Relaxed structures from a DFT study of these cases:
- a regular Sn-Al bond with added H near the interface of amorphous Al2O3 on SnO(001)
- a regular Sn-Al bond near the interface of amorphous Al2O3 on SnO(001)

They can include metastable forms and reference structures, such as a clean host or a free molecule. Learned potentials proposed many of the starting structures, and made any amorphous part.

A periodic cell (Al50HO123Sn48, charge -1), relaxed in r2SCAN+rVV10:
222
Lattice="10.7281 0 0 0 10.7281 0 0 0 28.4067" pbc="T T T"
Sn 10.07 4.763 1.561
Sn 7.153 7.488 1.55
Sn 7.133 2.054 1.681
Sn 4.611 4.655 1.684
Sn 9.708 10.183 1.664
Sn 1.818 2.035 1.763
Sn 1.855 7.454 1.851
Sn 4.279 10.057 1.907
O 8.724 6.213 2.455
O 8.646 3.451 2.644
O 5.671 0.664 2.829
O 3.286 6.048 2.786
O 5.985 6.039 2.762
O 5.678 8.697 2.811
O 0.336 8.808 2.78
O 8.375 8.83 2.823
O 0.32 0.749 2.859
O 8.344 0.786 2.946
O 0.578 3.419 2.931
O 3.272 3.356 2.909
O 0.626 6.107 2.903
O 5.962 3.353 2.969
O 2.987 0.682 3.067
O 3.012 8.701 3.154
Sn 7.383 4.798 3.913
Sn 9.783 7.422 3.882
Sn 9.806 2.129 3.983
Sn 4.569 7.302 4.039
Sn 7.061 10.085 4.031
Sn 4.522 2.049 4.084
Sn 1.915 4.715 4.05
Sn 1.59 10.104 4.119
H 6.464 3.661 5.522
Sn 7.097 1.936 6.428
Sn 1.758 1.942 6.542
Sn 4.584 4.501 6.478
Sn 9.938 4.627 6.47
Sn 1.833 7.295 6.538
Sn 7.168 7.256 6.479
Sn 4.378 9.902 6.553
Sn 9.694 10.016 6.552
O 8.529 3.242 7.526
O 5.922 5.824 7.644
O 8.596 5.928 7.623
O 5.743 8.508 7.631
O 0.368 8.674 7.62
O 5.669 0.442 7.708
O 3.002 0.543 7.689
O 0.346 0.638 7.656
O 3.162 3.211 7.692
O 0.477 3.312 7.722
O 3.21 5.926 7.657
O 0.549 5.989 7.699
O 8.418 8.594 7.707
O 5.826 3.12 7.812
O 3.074 8.595 7.807
O 8.42 0.527 7.854
Sn 4.438 1.832 8.849
Sn 9.774 1.933 8.801
Sn 7.24 4.53 8.763
Sn 1.875 4.602 8.808
Sn 4.503 7.193 8.811
Sn 9.844 7.282 8.786
Sn 7.047 9.909 8.839
Sn 1.68 9.968 8.816
Sn 9.939 4.448 11.234
Sn 1.774 1.786 11.26
Sn 7.108 1.782 11.338
Sn 4.631 4.456 11.288
Sn 1.919 7.197 11.29
Sn 7.137 7.176 11.293
Sn 9.724 9.924 11.282
Sn 4.37 9.821 11.368
O 0.311 0.512 12.389
O 3.236 3.105 12.353
O 8.573 3.147 12.377
O 3.293 5.806 12.39
O 8.648 5.829 12.384
O 0.623 5.869 12.445
O 0.377 8.544 12.361
O 5.682 0.429 12.493
O 2.991 0.451 12.512
O 8.352 0.45 12.54
O 0.532 3.172 12.478
O 5.976 5.788 12.493
O 5.769 8.485 12.475
O 5.892 3.113 12.594
O 8.452 8.491 12.564
O 3.071 8.484 12.652
Sn 9.897 7.166 13.355
Sn 1.957 4.441 13.519
Sn 9.832 1.847 13.625
Sn 7.285 4.466 13.633
Sn 4.424 1.794 13.659
Sn 4.518 7.114 13.693
Sn 7.051 9.844 13.662
Sn 1.665 9.89 13.654
O 10.475 4.569 15.613
Al 10.398 6.531 15.872
O 1.505 6.263 16.056
O 3.088 8.802 16.421
Al 1.371 4.532 16.507
O 0.102 8.201 16.668
O 8.935 6.065 16.913
Al 1.879 7.721 16.946
O 2.59 3.498 17.053
Al 9.525 4.389 17.089
O 8.883 0.055 17.312
O 0.56 1.618 17.315
O 8.629 2.977 17.578
Al 9.868 9.3 17.634
Al 3.865 9.794 17.581
O 5.802 4.043 17.673
Al 2.184 2.011 17.816
O 3.388 0.711 17.897
Al 9.692 1.531 17.882
O 0.277 4.709 18.044
O 8.307 8.546 17.965
O 5.648 9.412 17.979
Al 7.329 10.219 18.177
Al 6.958 2.982 18.374
Al 8.354 6.852 18.378
O 4.363 6.689 18.49
O 1.722 7.108 18.649
O 6.699 1.239 18.698
O 6.754 6.643 18.921
Al 5.732 5.148 19.021
Al 5.526 7.91 18.976
O 3.053 9.319 19.104
O 10.702 9.438 19.21
Al 0.489 5.913 19.357
O 9.578 1.25 19.606
O 9.449 6.191 19.587
O 2.191 1.944 19.682
Al 3.224 6.162 19.69
Al 3.006 0.279 19.82
O 7.08 4.084 19.805
Al 1.573 8.578 19.929
O 7.671 10.121 19.966
O 1.882 5.014 20.186
O 4.559 5.15 20.435
Al 6.418 0.785 20.467
Al 9.528 10.088 20.452
O 4.553 0.586 20.655
O 5.667 8.403 20.706
Al 2.084 3.311 20.808
O 0.532 7.281 20.778
O 2.981 7.36 21.033
Al 9.973 2.033 21.083
O 1.877 10 21.087
O 8.928 8.476 21.308
O 6.229 2.302 21.422
Al 9.402 6.688 21.363
Al 7.214 9.009 21.535
O 0.563 3.065 21.602
Al 7.233 3.891 21.576
O 10.048 0.408 21.838
O 3.549 3.171 21.803
O 8.835 3.157 21.832
O 7.848 5.812 21.896
Al 4.442 7.928 21.915
Al 4.609 1.795 21.972
Al 1.466 6.436 22.083
O 6.845 10.686 22.104
Al 4.325 4.846 22.228
O 10.563 5.593 22.354
O 4.969 6.496 22.735
Al 2.077 9.488 22.749
Al 10.093 3.911 22.937
O 2.61 5.29 22.899
O 5.999 4.326 23.011
O 3.838 9.22 22.967
Al 6.713 6.345 23.148
O 6.892 8.238 23.097
O 1.469 7.853 23.234
Al 7.367 0.604 23.623
Al 10.485 0.575 23.559
O 4.368 1.078 23.561
O 1.351 10.62 23.848
O 10.474 2.298 23.929
O 7.271 2.266 24.12
O 8.929 10.671 24.129
O 9.092 4.401 24.347
Al 4.643 9.971 24.374
O 3.978 3.671 24.647
Al 2.635 4.824 24.634
Al 5.843 3.349 24.679
O 6.393 10.393 24.826
O 7.132 6.622 24.851
Al 1.419 7.447 24.946
Al 6.913 8.435 24.906
Al 3.715 1.822 25.105
O 1.048 4.297 25.192
O 5.115 8.393 25.245
Al 8.367 2.974 25.43
O 2.862 6.436 25.411
O 10.64 6.718 25.463
Al 0.468 2.539 25.579
O 2.075 1.836 25.706
Al 10.062 5.023 25.711
O 3.586 10.616 25.651
O 1.411 8.908 25.824
Al 1.67 10.723 25.835
O 5.278 2.033 25.89
O 6.963 4.017 25.901
Al 9.075 10.588 25.922
O 10.671 0.585 25.961
O 8.445 8.853 26.026
Al 4.293 7.209 26.302
Al 6.302 0.739 26.436
O 8.006 1.184 26.412
Al 7.039 5.7 26.354
O 9.832 3.314 26.451
Al 9.563 7.544 26.683
O 8.745 5.962 26.867
O 5.51 6.202 26.975
O 3.412 8.246 27.436
Al 3.863 10.004 27.447
Al 1.579 8.676 27.629
O 5.522 10.484 27.584
O 2.097 10.404 27.693
O 10.648 8.152 27.883

A periodic cell (Al50HO123Sn48, net moment 1 μB), relaxed in r2SCAN+rVV10:
222
Lattice="10.7281 0 0 0 10.7281 0 0 0 28.4067" pbc="T T T"
Sn 6.978 1.955 1.637
Sn 4.41 4.543 1.641
Sn 9.886 4.764 1.616
Sn 7.166 7.414 1.615
Sn 1.649 1.97 1.727
Sn 9.721 10.145 1.67
Sn 1.846 7.389 1.846
Sn 4.293 9.906 1.874
O 8.408 3.427 2.63
O 5.882 5.907 2.627
O 5.61 0.548 2.84
O 8.563 6.113 2.804
O 0.412 8.805 2.777
O 2.91 0.554 2.918
O 0.246 0.739 2.948
O 8.271 0.764 2.896
O 3.035 3.232 2.919
O 5.72 3.233 2.924
O 0.346 3.426 2.904
O 3.193 5.914 2.852
O 0.53 6.111 2.891
O 5.774 8.59 2.874
O 8.462 8.804 2.878
O 3.084 8.577 3.181
Sn 7.162 4.673 3.828
Sn 4.344 1.909 4.046
Sn 9.653 2.108 3.987
Sn 1.759 4.647 4.038
Sn 4.546 7.185 4.041
Sn 9.825 7.441 3.977
Sn 7.059 10.054 4.017
Sn 1.601 10.059 4.103
H 6.644 5.11 6.221
Sn 6.999 1.905 6.545
Sn 4.275 4.339 6.499
Sn 9.853 4.693 6.545
Sn 7.351 7.483 6.495
Sn 1.618 1.865 6.563
Sn 1.883 7.248 6.562
Sn 4.393 9.806 6.563
Sn 9.774 10.071 6.558
O 6.195 5.545 6.988
O 2.971 0.438 7.62
O 8.368 3.38 7.587
O 0.467 8.66 7.574
O 5.665 0.409 7.68
O 8.327 0.699 7.733
O 2.96 3.106 7.731
O 0.314 3.307 7.737
O 3.341 5.8 7.745
O 0.606 5.97 7.734
O 8.626 6.116 7.727
O 5.85 8.393 7.744
O 0.293 0.62 7.796
O 5.639 3.118 7.807
O 8.538 8.787 7.787
O 3.146 8.501 7.867
Sn 7.114 4.619 8.787
Sn 4.333 1.75 8.878
Sn 9.668 2.011 8.863
Sn 1.771 4.543 8.9
Sn 9.938 7.357 8.869
Sn 1.701 9.925 8.861
Sn 7.081 9.977 8.899
Sn 4.457 7.227 8.991
Sn 1.744 1.725 11.272
Sn 4.602 4.361 11.308
Sn 9.908 4.47 11.257
Sn 1.971 7.119 11.296
Sn 7.207 7.188 11.3
Sn 9.766 9.941 11.294
Sn 7.071 1.816 11.357
Sn 4.437 9.746 11.371
O 0.481 8.506 12.309
O 3.006 0.328 12.432
O 3.169 2.986 12.377
O 0.467 3.154 12.449
O 8.509 3.209 12.393
O 3.306 5.699 12.414
O 0.633 5.835 12.449
O 5.993 5.753 12.392
O 8.663 5.898 12.408
O 5.691 0.402 12.498
O 0.323 0.487 12.472
O 8.355 0.512 12.494
O 5.866 8.457 12.516
O 3.163 8.383 12.637
O 8.566 8.575 12.58
O 5.828 3.086 12.677
Sn 9.963 7.193 13.368
Sn 1.925 4.375 13.54
Sn 9.8 1.863 13.641
Sn 1.724 9.813 13.649
Sn 4.388 1.708 13.682
Sn 7.245 4.488 13.656
Sn 4.573 7.042 13.692
Sn 7.109 9.87 13.676
O 10.491 4.575 15.617
Al 10.428 6.533 15.887
O 1.535 6.255 16.057
O 3.121 8.792 16.413
Al 1.384 4.529 16.529
O 0.131 8.201 16.67
O 8.954 6.073 16.911
Al 1.912 7.715 16.95
O 2.613 3.5 17.055
Al 9.536 4.395 17.093
O 8.903 0.054 17.303
O 0.576 1.632 17.298
O 8.642 2.978 17.568
Al 9.889 9.3 17.633
Al 3.884 9.794 17.578
O 5.821 4.046 17.663
Al 2.201 2.012 17.813
O 3.401 0.709 17.891
Al 9.709 1.533 17.871
O 0.289 4.71 18.049
O 8.327 8.548 17.964
O 5.666 9.412 17.976
Al 7.348 10.221 18.175
Al 6.972 2.982 18.369
Al 8.369 6.855 18.379
O 4.377 6.69 18.486
O 1.74 7.103 18.65
O 6.715 1.239 18.693
O 6.769 6.644 18.917
Al 5.747 5.149 19.014
Al 5.542 7.91 18.973
O 3.065 9.319 19.097
O 10.72 9.439 19.208
Al 0.503 5.915 19.363
O 9.595 1.254 19.594
O 9.462 6.191 19.588
O 2.204 1.944 19.678
Al 3.239 6.161 19.687
Al 3.021 0.279 19.816
O 7.094 4.084 19.8
Al 1.588 8.579 19.927
O 7.687 10.124 19.965
O 1.895 5.015 20.19
O 4.575 5.15 20.431
Al 9.542 10.088 20.445
Al 6.434 0.786 20.463
O 4.569 0.586 20.65
O 5.684 8.402 20.704
Al 2.099 3.309 20.807
O 0.546 7.282 20.777
O 2.995 7.359 21.031
Al 9.985 2.04 21.069
O 1.893 10.002 21.085
O 8.943 8.478 21.308
O 6.248 2.302 21.422
Al 9.416 6.691 21.363
Al 7.229 9.009 21.534
O 0.577 3.062 21.604
Al 7.248 3.893 21.57
O 10.057 0.414 21.828
O 3.564 3.171 21.803
O 8.849 3.158 21.832
O 7.864 5.812 21.897
Al 4.456 7.925 21.909
Al 4.626 1.796 21.966
Al 1.483 6.435 22.078
O 6.858 10.685 22.105
Al 4.341 4.846 22.223
O 10.578 5.595 22.356
O 4.984 6.497 22.735
Al 2.092 9.49 22.745
Al 10.107 3.912 22.933
O 2.626 5.29 22.898
O 6.016 4.326 23.012
O 3.854 9.217 22.964
Al 6.728 6.346 23.147
O 6.91 8.24 23.1
O 1.487 7.854 23.231
Al 10.499 0.582 23.538
Al 7.388 0.608 23.618
O 4.389 1.078 23.557
O 1.36 10.622 23.847
O 10.487 2.299 23.937
O 7.291 2.266 24.129
O 8.951 10.679 24.131
O 9.111 4.404 24.35
Al 4.668 9.976 24.355
O 3.995 3.672 24.648
Al 2.651 4.822 24.629
Al 5.863 3.351 24.676
O 6.415 10.395 24.828
O 7.14 6.623 24.855
Al 1.444 7.447 24.939
Al 6.934 8.437 24.906
Al 3.732 1.83 25.095
O 1.068 4.297 25.202
O 5.136 8.401 25.26
Al 8.387 2.983 25.431
O 2.886 6.434 25.407
O 10.67 6.721 25.475
Al 0.484 2.539 25.584
O 3.598 10.606 25.632
O 2.095 1.834 25.705
Al 10.085 5.026 25.708
Al 1.681 0.001 25.816
O 1.415 8.913 25.818
O 5.292 2.032 25.89
O 6.978 4.019 25.908
Al 9.095 10.596 25.92
O 10.691 0.59 25.99
O 8.472 8.857 26.036
Al 4.319 7.196 26.296
Al 6.317 0.738 26.43
O 8.021 1.181 26.429
Al 7.061 5.703 26.357
O 9.85 3.321 26.46
Al 9.592 7.548 26.687
O 8.767 5.971 26.87
O 5.542 6.215 27.008
O 3.416 8.228 27.424
Al 3.885 9.979 27.385
Al 1.599 8.681 27.605
O 5.523 10.497 27.592
O 2.136 10.399 27.699
O 10.68 8.142 27.908

A periodic cell (Al50HO123Sn48, charge -1), relaxed in r2SCAN+rVV10:
222
Lattice="10.7281 0 0 0 10.7281 0 0 0 28.4067" pbc="T T T"
Sn 10.193 4.78 1.369
Sn 7.2 2.041 1.543
Sn 7.192 7.392 1.575
Sn 9.695 10.162 1.587
Sn 1.91 2.082 1.689
Sn 4.759 4.704 1.734
Sn 1.904 7.518 1.853
Sn 4.272 10.061 1.928
O 8.911 3.221 2.109
O 8.866 6.206 2.292
O 0.341 0.792 2.696
O 3.399 6.125 2.749
O 0.713 3.485 2.847
O 5.659 8.688 2.848
O 8.345 8.781 2.78
O 0.31 8.855 2.755
O 5.641 0.632 2.862
O 8.325 0.734 2.853
O 3.425 3.425 2.88
O 0.732 6.175 2.906
O 6.149 3.292 2.995
O 6.12 6.027 2.983
O 2.979 0.758 3.06
O 2.985 8.764 3.202
Sn 9.827 2.209 3.755
Sn 9.818 7.375 3.806
Sn 7.45 4.672 4.009
Sn 1.973 4.761 4.013
Sn 7.07 10.083 3.962
Sn 4.571 2.055 4.075
Sn 4.59 7.329 4.083
Sn 1.541 10.189 4.065
H 6.243 4.659 5.445
Sn 7.109 1.938 6.514
Sn 4.465 4.607 6.523
Sn 9.945 4.635 6.516
Sn 7.13 7.286 6.518
Sn 4.356 9.974 6.543
Sn 9.737 9.997 6.517
Sn 1.774 1.992 6.593
Sn 1.795 7.298 6.585
O 5.717 0.571 7.64
O 8.524 3.28 7.617
O 8.534 5.958 7.645
O 5.731 8.627 7.643
O 0.353 0.627 7.658
O 3.037 0.589 7.744
O 8.39 0.598 7.726
O 5.816 3.244 7.734
O 5.833 5.955 7.718
O 8.411 8.637 7.718
O 0.36 8.667 7.663
O 3.115 3.25 7.833
O 0.464 3.304 7.801
O 0.492 5.987 7.771
O 3.131 5.994 7.791
O 3.065 8.655 7.792
Sn 9.781 1.942 8.817
Sn 7.193 4.605 8.783
Sn 9.804 7.305 8.822
Sn 1.683 9.993 8.838
Sn 7.047 9.971 8.807
Sn 4.454 1.911 8.863
Sn 1.822 4.634 8.916
Sn 4.476 7.29 8.857
Sn 1.776 1.813 11.29
Sn 7.111 1.847 11.349
Sn 4.603 4.524 11.309
Sn 9.916 4.473 11.266
Sn 1.886 7.23 11.316
Sn 7.111 7.241 11.312
Sn 9.721 9.948 11.299
Sn 4.361 9.892 11.39
O 0.32 0.523 12.4
O 3.229 3.153 12.372
O 8.565 3.186 12.437
O 3.255 5.857 12.433
O 8.608 5.87 12.386
O 0.36 8.554 12.397
O 5.691 0.514 12.502
O 8.36 0.487 12.538
O 0.523 3.18 12.492
O 0.577 5.874 12.461
O 5.939 5.87 12.508
O 5.751 8.568 12.495
O 2.997 0.503 12.564
O 5.881 3.197 12.589
O 8.433 8.529 12.596
O 3.055 8.537 12.651
Sn 9.864 7.187 13.379
Sn 1.934 4.467 13.542
Sn 9.83 1.864 13.648
Sn 4.432 1.862 13.682
Sn 7.256 4.53 13.652
Sn 4.495 7.181 13.713
Sn 1.658 9.922 13.682
Sn 7.046 9.909 13.678
O 10.45 4.562 15.626
Al 10.373 6.524 15.889
O 1.481 6.256 16.07
O 3.064 8.794 16.431
Al 1.347 4.524 16.522
O 0.08 8.195 16.68
O 8.913 6.057 16.928
Al 1.857 7.713 16.961
O 2.567 3.487 17.06
Al 9.502 4.381 17.104
O 8.862 0.046 17.324
O 0.538 1.609 17.327
O 8.607 2.967 17.589
Al 9.847 9.292 17.649
Al 3.843 9.785 17.593
O 5.781 4.033 17.685
Al 2.163 2.002 17.828
O 3.367 0.701 17.906
Al 9.671 1.521 17.896
O 8.286 8.536 17.976
O 5.626 9.401 17.989
O 0.255 4.699 18.057
Al 7.308 10.209 18.189
Al 6.936 2.971 18.387
Al 8.332 6.843 18.393
O 4.34 6.68 18.5
O 6.678 1.228 18.708
O 1.7 7.098 18.661
O 6.732 6.633 18.932
Al 5.712 5.137 19.033
Al 5.504 7.899 18.987
O 3.031 9.309 19.114
O 10.681 9.428 19.223
Al 0.468 5.903 19.372
O 9.557 1.24 19.619
O 9.428 6.18 19.6
O 2.171 1.933 19.693
Al 3.204 6.151 19.702
Al 2.985 0.269 19.834
O 7.061 4.074 19.816
Al 1.553 8.567 19.943
O 7.65 10.11 19.977
O 1.862 5.001 20.195
O 4.54 5.139 20.445
Al 6.398 0.773 20.479
Al 9.507 10.076 20.465
O 4.533 0.574 20.665
O 5.646 8.392 20.716
Al 2.065 3.299 20.821
O 0.512 7.269 20.79
O 2.961 7.349 21.044
Al 9.953 2.021 21.097
O 1.857 9.99 21.099
O 8.907 8.464 21.318
O 6.21 2.291 21.431
Al 9.381 6.676 21.376
Al 7.193 8.997 21.546
O 0.545 3.052 21.617
Al 7.214 3.879 21.588
O 8.817 3.147 21.843
O 3.531 3.159 21.812
O 10.027 0.395 21.851
O 7.828 5.799 21.907
Al 4.422 7.916 21.927
Al 4.591 1.783 21.984
Al 1.446 6.425 22.096
O 6.827 10.674 22.115
Al 4.306 4.833 22.24
O 10.543 5.581 22.365
O 4.95 6.484 22.746
Al 2.058 9.477 22.761
O 2.59 5.276 22.907
Al 10.075 3.899 22.951
O 5.98 4.314 23.022
O 3.818 9.209 22.977
O 6.873 8.226 23.106
Al 6.694 6.333 23.16
O 1.448 7.842 23.244
Al 7.349 0.589 23.637
Al 10.464 0.559 23.573
O 4.351 1.066 23.571
O 10.448 2.283 23.942
O 1.332 10.609 23.858
O 7.251 2.252 24.127
O 8.911 10.652 24.142
O 9.074 4.388 24.359
Al 4.626 9.958 24.385
Al 2.614 4.809 24.643
Al 5.824 3.334 24.691
O 3.958 3.656 24.655
O 6.376 10.38 24.837
O 7.122 6.61 24.86
Al 6.896 8.422 24.917
Al 1.394 7.435 24.957
Al 3.696 1.807 25.117
O 1.026 4.281 25.198
O 5.097 8.377 25.245
Al 8.349 2.958 25.437
O 2.836 6.423 25.415
O 10.616 6.703 25.47
Al 0.448 2.523 25.59
O 2.056 1.822 25.716
Al 10.044 5.008 25.724
O 3.567 10.603 25.66
O 1.388 8.896 25.834
Al 1.652 10.709 25.847
O 5.259 2.018 25.902
O 6.947 4 25.91
Al 9.058 10.572 25.937
O 10.653 0.572 25.972
O 8.427 8.838 26.041
Al 4.271 7.195 26.298
O 7.989 1.171 26.417
Al 7.017 5.684 26.361
Al 6.284 0.727 26.453
O 9.812 3.299 26.464
Al 9.545 7.527 26.695
O 8.723 5.946 26.883
O 5.477 6.172 26.959
O 3.397 8.233 27.432
Al 3.847 9.987 27.456
Al 1.567 8.66 27.642
O 5.508 10.455 27.587
O 2.081 10.391 27.704
O 10.637 8.127 27.892

A periodic cell (Al50HO123Sn48, charge +1), relaxed in HSE06+D3(BJ):
222
Lattice="10.7281 0 0 0 10.7281 0 0 0 28.4067" pbc="T T T"
Sn 7.096 1.795 1.624
Sn 4.463 4.607 1.618
Sn 10.097 4.706 1.603
Sn 7.129 7.449 1.604
Sn 1.801 1.968 1.72
Sn 9.743 10.067 1.672
Sn 1.826 7.437 1.849
Sn 4.288 9.962 1.868
O 8.633 3.335 2.644
O 5.941 5.909 2.738
O 8.618 5.996 2.73
O 5.68 0.552 2.832
O 0.339 0.709 2.826
O 3.248 6.009 2.788
O 5.701 8.589 2.839
O 5.95 3.224 2.857
O 3.257 3.312 2.907
O 0.562 3.391 2.92
O 0.578 6.091 2.91
O 8.402 8.691 2.883
O 0.349 8.773 2.852
O 2.994 0.636 3.015
O 8.356 0.664 2.964
O 3.02 8.655 3.181
Sn 7.299 4.616 3.511
Sn 9.823 2.018 3.986
Sn 1.901 4.665 4.04
Sn 9.824 7.383 3.996
Sn 7.081 9.996 4.042
Sn 4.466 1.944 4.064
Sn 4.489 7.273 4.065
Sn 1.624 10.081 4.12
H 7.381 4.608 5.209
Sn 1.8 1.924 6.549
Sn 9.973 4.606 6.55
Sn 1.83 7.29 6.547
Sn 9.756 9.966 6.547
Sn 7.159 1.879 6.552
Sn 4.585 4.564 6.552
Sn 7.193 7.269 6.552
Sn 4.394 9.928 6.552
O 5.735 0.528 7.631
O 0.371 0.594 7.62
O 8.598 3.243 7.612
O 3.256 5.924 7.623
O 8.621 5.931 7.649
O 0.392 8.634 7.623
O 5.763 8.576 7.629
O 3.05 0.556 7.697
O 8.413 0.56 7.735
O 3.23 3.239 7.652
O 5.912 3.21 7.743
O 0.546 3.273 7.73
O 5.944 5.892 7.706
O 0.582 5.951 7.708
O 8.445 8.607 7.729
O 3.085 8.601 7.76
Sn 4.485 1.879 8.831
Sn 9.844 1.911 8.816
Sn 1.915 4.596 8.826
Sn 7.28 4.565 8.823
Sn 4.516 7.24 8.826
Sn 9.877 7.275 8.826
Sn 7.078 9.931 8.835
Sn 1.716 9.957 8.823
Sn 1.816 1.81 11.277
Sn 7.154 1.82 11.339
Sn 4.663 4.512 11.299
Sn 9.981 4.458 11.256
Sn 1.927 7.225 11.301
Sn 7.165 7.217 11.317
Sn 9.748 9.923 11.303
Sn 4.392 9.878 11.371
O 3.283 3.152 12.328
O 8.682 5.844 12.348
O 0.345 0.517 12.352
O 8.625 3.156 12.375
O 0.635 5.87 12.416
O 3.317 5.858 12.373
O 0.387 8.537 12.369
O 5.783 8.547 12.442
O 3.025 0.495 12.515
O 5.713 0.493 12.457
O 8.382 0.454 12.506
O 0.583 3.174 12.465
O 6.006 5.846 12.49
O 5.942 3.172 12.554
O 3.086 8.535 12.608
O 8.467 8.488 12.579
Sn 9.918 7.161 13.365
Sn 1.988 4.474 13.523
Sn 4.47 1.853 13.648
Sn 9.881 1.856 13.62
Sn 7.318 4.5 13.625
Sn 4.53 7.173 13.683
Sn 1.699 9.914 13.657
Sn 7.069 9.886 13.652
O 10.484 4.571 15.645
Al 10.401 6.53 15.903
O 1.506 6.269 16.074
O 3.071 8.814 16.421
Al 1.358 4.551 16.567
O 0.091 8.21 16.666
O 8.937 6.068 16.925
O 2.57 3.478 17.017
Al 1.869 7.734 16.964
Al 9.529 4.397 17.125
O 8.87 0.055 17.313
O 0.537 1.631 17.319
O 8.625 2.988 17.595
Al 9.854 9.301 17.646
Al 3.85 9.795 17.594
O 5.803 4.049 17.679
Al 2.162 2.011 17.816
O 3.361 0.709 17.896
Al 9.676 1.53 17.893
O 8.296 8.551 17.971
O 5.637 9.418 17.981
O 0.277 4.73 18.076
Al 7.319 10.227 18.192
Al 6.95 2.99 18.39
Al 8.346 6.86 18.387
O 4.353 6.705 18.496
O 6.695 1.247 18.708
O 1.712 7.123 18.659
O 6.744 6.646 18.912
Al 5.722 5.156 19.021
Al 5.524 7.915 18.977
O 3.036 9.331 19.109
O 10.689 9.445 19.213
Al 0.482 5.942 19.383
O 9.566 1.247 19.61
O 9.443 6.211 19.595
O 2.188 1.964 19.678
Al 3.219 6.183 19.699
Al 2.996 0.295 19.817
O 7.06 4.094 19.814
Al 1.561 8.598 19.932
O 7.658 10.129 19.975
O 1.874 5.04 20.205
O 4.547 5.163 20.43
Al 6.404 0.792 20.471
Al 9.516 10.097 20.45
O 4.542 0.608 20.65
O 5.666 8.406 20.704
Al 2.077 3.327 20.806
O 0.526 7.301 20.782
O 2.974 7.373 21.039
Al 9.962 2.042 21.075
O 1.87 10.017 21.084
O 8.917 8.489 21.313
O 6.23 2.305 21.432
Al 9.394 6.705 21.366
Al 7.206 9.021 21.529
O 0.549 3.077 21.587
Al 7.225 3.899 21.576
O 10.038 0.42 21.83
O 3.54 3.186 21.802
O 8.826 3.165 21.826
O 7.85 5.82 21.904
Al 4.44 7.933 21.906
Al 4.604 1.815 21.959
Al 1.469 6.443 22.068
O 6.826 10.69 22.105
Al 4.32 4.859 22.216
O 10.562 5.607 22.343
O 4.968 6.505 22.727
Al 2.075 9.491 22.734
Al 10.088 3.927 22.905
O 2.611 5.305 22.9
O 5.99 4.334 23.007
O 3.835 9.225 22.957
Al 6.706 6.364 23.132
O 6.88 8.253 23.092
O 1.476 7.859 23.225
Al 10.477 0.592 23.534
O 4.374 1.092 23.547
Al 7.359 0.628 23.605
O 1.334 10.622 23.832
O 10.471 2.312 23.915
O 7.272 2.279 24.131
O 8.92 10.701 24.113
O 9.106 4.417 24.334
Al 4.652 9.997 24.329
O 3.977 3.682 24.646
Al 2.64 4.835 24.622
Al 5.842 3.362 24.665
O 7.117 6.643 24.84
O 6.394 10.41 24.818
Al 1.441 7.451 24.923
Al 6.913 8.452 24.888
Al 3.713 1.845 25.076
O 1.061 4.308 25.201
O 5.12 8.429 25.263
Al 8.373 3.015 25.4
O 2.881 6.443 25.409
O 10.668 6.727 25.461
Al 0.468 2.554 25.55
O 3.577 10.619 25.604
O 2.072 1.839 25.679
Al 10.083 5.034 25.683
Al 1.655 0.011 25.773
O 1.412 8.919 25.797
O 5.268 2.046 25.88
O 6.961 4.04 25.89
Al 9.063 10.611 25.891
O 10.665 0.592 25.958
O 8.462 8.868 26.016
Al 7.051 5.724 26.333
Al 4.312 7.214 26.288
Al 6.289 0.746 26.408
O 7.992 1.173 26.439
O 9.834 3.33 26.437
Al 9.589 7.561 26.652
O 8.757 5.991 26.856
O 5.543 6.246 27.008
Al 3.858 9.996 27.33
O 3.404 8.243 27.427
Al 1.585 8.701 27.571
O 5.477 10.541 27.596
O 2.12 10.412 27.676
O 10.677 8.145 27.886
